Relaxed surfaces of Bi2O3 (Pccn)

Miller indices refer to the conventional cell with roughly a = 4.9 Å, b = 12.7 Å, c = 5.6 Å. A slab's termination, or an adsorbate's site, needn't be the most stable one. Unless it was free, the lattice is the bulk crystal's, which may come from another functional.

A (110) slab (24 Bi and 36 O atoms), relaxed in r2SCAN+rVV10:
60
Lattice="5.5459 0 0 0 13.5596 0 0 0 26.8041" pbc="T T F"
O 4.716 4.066 7.3
Bi 1.012 5.143 7.266
O 0.829 10.846 7.3
Bi 4.533 11.922 7.266
Bi 1.731 1.202 8.328
Bi 3.815 7.982 8.328
O 1.843 3.658 8.482
O 3.703 10.437 8.482
O 2.727 6.126 8.702
O 5.534 6.243 8.719
O 2.819 12.906 8.702
O 0.012 13.023 8.719
O 3.65 1.857 9.133
O 1.895 8.637 9.133
Bi 3.82 4.232 9.151
Bi 1.726 11.012 9.151
O 0.927 1.347 10.266
O 4.619 8.127 10.266
Bi 4.503 0.433 10.379
Bi 1.043 7.213 10.379
Bi 1.027 3.239 11.829
Bi 4.519 10.018 11.829
O 4.607 2.276 11.921
O 0.939 9.056 11.921
Bi 3.793 6.133 12.963
Bi 1.753 12.913 12.963
O 1.831 1.804 13.122
O 3.715 8.584 13.122
O 2.704 4.292 13.402
O 5.476 4.292 13.402
O 0.07 11.071 13.402
O 2.842 11.071 13.402
O 3.715 -0.001 13.682
O 1.831 6.779 13.682
Bi 3.793 2.45 13.841
Bi 1.753 9.23 13.841
O 4.607 6.307 14.884
O 0.939 13.087 14.884
Bi 1.027 5.344 14.976
Bi 4.519 12.124 14.976
Bi 1.043 1.37 16.425
Bi 4.503 8.15 16.425
O 4.619 0.456 16.538
O 0.927 7.236 16.538
Bi 3.82 4.351 17.654
O 3.65 6.726 17.671
Bi 1.726 11.131 17.654
O 1.895 13.506 17.671
O 5.534 2.34 18.085
O 2.727 2.457 18.102
O 0.012 9.12 18.085
O 2.819 9.237 18.102
O 1.843 4.925 18.322
O 3.703 11.705 18.322
Bi 3.815 0.601 18.476
Bi 1.731 7.381 18.476
Bi 1.012 3.44 19.538
O 4.716 4.517 19.504
Bi 4.533 10.22 19.538
O 0.829 11.297 19.504

A (100) slab (24 Bi and 36 O atoms), relaxed in r2SCAN+rVV10:
60
Lattice="5.5459 0 0 0 12.6258 0 0 0 28.9677" pbc="T T F"
Bi 4.501 7.975 7.216
Bi 1.728 10.963 7.216
O 0.764 6.95 7.669
O 3.537 11.988 7.669
O 2.717 9.356 8.117
O 5.49 9.582 8.117
O 3.663 7.042 8.898
O 0.89 11.897 8.898
Bi 1.679 7.762 9.322
Bi 4.452 11.176 9.322
Bi 1.04 1.622 9.683
Bi 3.813 4.691 9.683
O 4.632 0.744 10.142
O 1.859 5.569 10.142
O 2.716 3.159 10.779
O 5.489 3.154 10.779
O 1.849 0.733 11.395
O 4.622 5.579 11.395
Bi 3.797 1.594 11.859
Bi 1.024 4.718 11.859
Bi 4.526 7.916 12.166
Bi 1.753 11.022 12.166
O 0.947 7.052 12.592
O 3.72 11.887 12.592
O 0.073 9.469 13.246
O 2.846 9.469 13.246
O 3.721 7.05 13.894
O 0.948 11.888 13.894
Bi 1.755 7.909 14.319
Bi 4.528 11.03 14.319
Bi 1.018 1.596 14.649
Bi 3.791 4.717 14.649
O 4.598 0.738 15.073
O 1.825 5.575 15.073
O 2.7 3.156 15.722
O 5.473 3.156 15.722
O 1.826 0.739 16.375
O 4.599 5.574 16.375
Bi 3.793 1.603 16.802
Bi 1.02 4.709 16.802
Bi 4.522 7.907 17.109
Bi 1.749 11.031 17.109
O 0.924 7.046 17.573
O 3.697 11.892 17.573
O 0.057 9.472 18.188
O 2.83 9.467 18.188
O 3.687 7.057 18.826
O 0.914 11.882 18.826
Bi 1.733 7.935 19.284
Bi 4.506 11.004 19.284
Bi 1.094 1.449 19.645
Bi 3.867 4.863 19.645
O 4.656 0.729 20.069
O 1.883 5.584 20.069
O 0.056 3.043 20.85
O 2.829 3.27 20.85
O 2.009 0.637 21.299
O 4.782 5.675 21.299
Bi 3.818 1.662 21.752
Bi 1.045 4.651 21.752

A (120) slab (24 Bi and 36 O atoms), relaxed in r2SCAN+rVV10:
60
Lattice="5.5459 0 0 0 16.038 0 0 0 28.214" pbc="T T F"
O 0.951 12.566 7.348
Bi 4.607 13.473 7.543
O 3.74 11.85 8.497
O 4.717 3.226 9.164
Bi 1.817 12.391 9.211
O 0.015 14.303 9.236
Bi 1.724 0.159 9.321
O 2.788 14.277 9.284
Bi 1.01 4.257 9.456
O 1.851 2.459 10.133
O 3.655 0.543 10.234
Bi 3.818 2.817 10.975
O 2.724 4.753 11.13
O 0.902 9.742 11.11
Bi 4.491 14.869 11.068
O 5.535 4.856 11.187
O 0.894 15.832 11.208
Bi 3.816 6.644 11.271
Bi 4.574 10.733 11.405
O 3.742 8.951 12.131
O 1.899 7.055 12.224
Bi 1.764 9.322 12.944
Bi 1.047 5.348 13.045
O 4.583 0.217 13.065
O 2.865 11.258 13.109
O 0.057 11.359 13.14
Bi 1.012 1.14 13.23
O 4.625 6.271 13.178
Bi 1.77 13.141 13.248
O 1.834 15.454 14.054
O 3.712 13.573 14.16
O 0.921 6.718 15.036
Bi 4.534 11.849 14.984
Bi 3.776 15.886 14.966
O 5.489 1.63 15.074
O 2.681 1.731 15.105
O 0.963 12.772 15.149
Bi 4.499 7.641 15.169
Bi 3.782 3.667 15.27
O 3.647 5.934 15.99
O 1.804 4.038 16.083
Bi 0.972 2.255 16.809
Bi 1.73 6.345 16.943
O 0.011 8.133 17.027
O 4.652 13.195 17.006
O 4.644 3.247 17.104
O 2.822 8.236 17.084
Bi 1.055 14.157 17.146
Bi 1.728 10.172 17.239
O 1.891 12.446 17.98
O 3.695 10.529 18.081
Bi 4.536 8.732 18.758
Bi 3.822 12.83 18.893
O 2.758 14.75 18.93
Bi 3.728 0.598 19.003
O 0.829 9.763 19.05
O 5.531 14.723 18.978
O 1.806 1.139 19.717
Bi 0.939 15.554 20.671
O 4.595 0.423 20.866
